Relaxed surfaces of AgPd2Al5O10H2 (R-3m)

Miller indices refer to the conventional cell with roughly a = 2.8 Å, c = 80.2 Å. A slab's termination, or an adsorbate's site, needn't be the most stable one. Unless it was free, the lattice is the bulk crystal's, which may come from another functional.

A (0001) slab (2 Ag, 10 Al, 4 H, 20 O and 4 Pd atoms), relaxed in r2SCAN with the first 26 atoms held:
40
Lattice="2.8472 0 0 0 4.9314 0 0 0 41.1474" pbc="T T F"
H 1.424 0.822 11.533
H 0 3.288 11.533
O 1.424 0.822 12.737
O 0 3.288 12.737
Al 0 0 13.704
Al 1.424 2.466 13.704
O 0 1.644 14.655
O 1.424 4.11 14.655
Pd 0 1.644 16.683
Pd 1.424 4.11 16.683
O 0 1.644 18.71
O 1.424 4.11 18.71
Al 1.424 0.822 19.664
Al 0 3.288 19.664
O 0 0 20.628
O 1.424 2.466 20.628
Ag 0 0 22.74
Ag 1.424 2.466 22.74
O 0 0 24.852
O 1.424 2.466 24.852
Al 0 1.644 25.816
Al 1.424 4.11 25.816
O 1.424 0.822 26.77
O 0 3.288 26.77
Pd 1.424 0.822 28.797
Pd 0 3.288 28.797
H 0 4.799 7.419
O 1.424 2.505 8.437
O 0 4.921 8.37
Al 0 1.714 9.304
Al 1.424 4.059 9.422
O 1.424 0.796 10.292
O 0 3.317 10.361
O 0 3.261 30.795
O 1.424 0.849 30.863
Al 1.424 2.52 31.723
Al 0 4.864 31.837
O 1.424 4.075 32.709
O 0 1.656 32.779
H 0 1.77 33.731

A (0001) slab (1 Ag, 5 Al, 2 H, 10 O and 2 Pd atoms), relaxed in r2SCAN with the first 12 atoms held:
20
Lattice="2.8472 0 0 -1.4236 2.4657 0 0 0 39.0355" pbc="T T F"
Pd 1.424 0.822 13.257
O 1.424 0.822 15.285
Al 0 0 16.236
O 0 1.644 17.203
H 0 1.644 18.407
O 0 1.644 19.611
Al 1.424 0.822 20.574
O 0 0 21.536
H 0 0 22.74
O 0 0 23.944
Al 0 1.644 24.911
O 1.424 0.822 25.862
Ag 0 0 7.057
O 0 0 9.344
Al 0 1.644 10.256
O 1.424 0.822 11.263
Pd 1.424 0.822 27.919
O 1.424 0.822 29.848
Al 0 0 30.998
O 0 1.644 31.745

A (1 0 -1 10) slab (5 Ag, 25 Al, 10 H, 50 O and 10 Pd atoms), relaxed in r2SCAN:
100
Lattice="2.8472 0 0 0 27.9817 0 0 0 25.4349" pbc="T T F"
O 0 5.231 7.194
O 0 10.03 7.431
O 0 27.095 7.372
H 0 9.036 7.536
O 0 20.804 7.61
Pd 0 3.338 7.839
Al 1.424 6.226 7.761
O 0 14.735 7.793
Ag 0 25.049 7.835
H 0 13.732 7.922
Al 1.424 0.069 7.971
O 0 7.468 8.104
Al 1.424 11.018 8.101
Al 1.424 21.747 8.201
O 0 1.341 8.335
Pd 0 18.903 8.268
O 0 12.207 8.431
Al 1.424 15.697 8.459
O 0 23.037 8.529
O 0 16.914 8.783
O 1.424 5.965 9.605
O 1.424 27.79 9.799
O 1.424 10.649 9.897
Al 0 7.131 9.956
O 1.424 21.493 10.023
Al 0 0.982 10.235
Pd 1.424 4.043 10.176
H 1.424 9.336 10.23
O 1.424 15.363 10.239
Al 0 11.78 10.334
Ag 1.424 25.766 10.311
O 1.424 8.299 10.497
Al 0 22.658 10.47
H 1.424 13.978 10.577
Pd 1.424 19.569 10.633
O 1.424 2.121 10.738
Al 0 16.499 10.704
O 1.424 12.975 10.836
O 1.424 23.787 10.963
O 1.424 17.64 11.23
O 0 6.732 11.855
O 0 0.565 12.109
O 0 11.398 12.202
O 0 22.218 12.335
Al 1.424 7.842 12.361
Pd 0 4.793 12.481
Al 1.424 1.713 12.6
H 0 10.105 12.552
O 0 16.046 12.589
Al 1.424 12.542 12.717
Ag 0 26.533 12.717
O 0 9.038 12.846
Al 1.424 23.372 12.835
H 0 14.979 12.883
Pd 0 20.292 12.954
O 0 2.866 13.1
Al 1.424 17.243 13.074
O 0 13.687 13.233
O 0 24.52 13.326
O 0 18.352 13.58
O 1.424 7.445 14.204
O 1.424 1.297 14.472
O 1.424 12.109 14.599
Al 0 8.586 14.731
O 1.424 22.964 14.697
Pd 1.424 5.516 14.801
H 1.424 11.107 14.858
O 1.424 16.786 14.938
Al 0 2.426 14.965
Al 0 13.304 15.101
Ag 1.424 27.3 15.124
O 1.424 9.722 15.196
H 1.424 15.748 15.205
Al 0 24.102 15.2
Pd 1.424 21.041 15.259
O 1.424 3.592 15.412
O 1.424 14.436 15.538
Al 0 17.953 15.479
O 1.424 25.276 15.636
O 1.424 19.12 15.83
O 0 8.171 16.652
O 0 2.048 16.906
Al 1.424 9.388 16.976
O 0 12.878 17.004
O 0 23.744 17.1
Al 1.424 3.338 17.233
Pd 0 6.182 17.167
Al 1.424 14.067 17.334
O 0 17.617 17.331
H 0 11.353 17.513
Al 1.424 25.016 17.464
Ag 0 0.036 17.6
O 0 10.349 17.642
Pd 0 21.747 17.596
Al 1.424 18.858 17.674
O 0 4.28 17.825
H 0 16.049 17.899
O 0 15.054 18.004
O 0 25.972 18.063
O 0 19.854 18.24
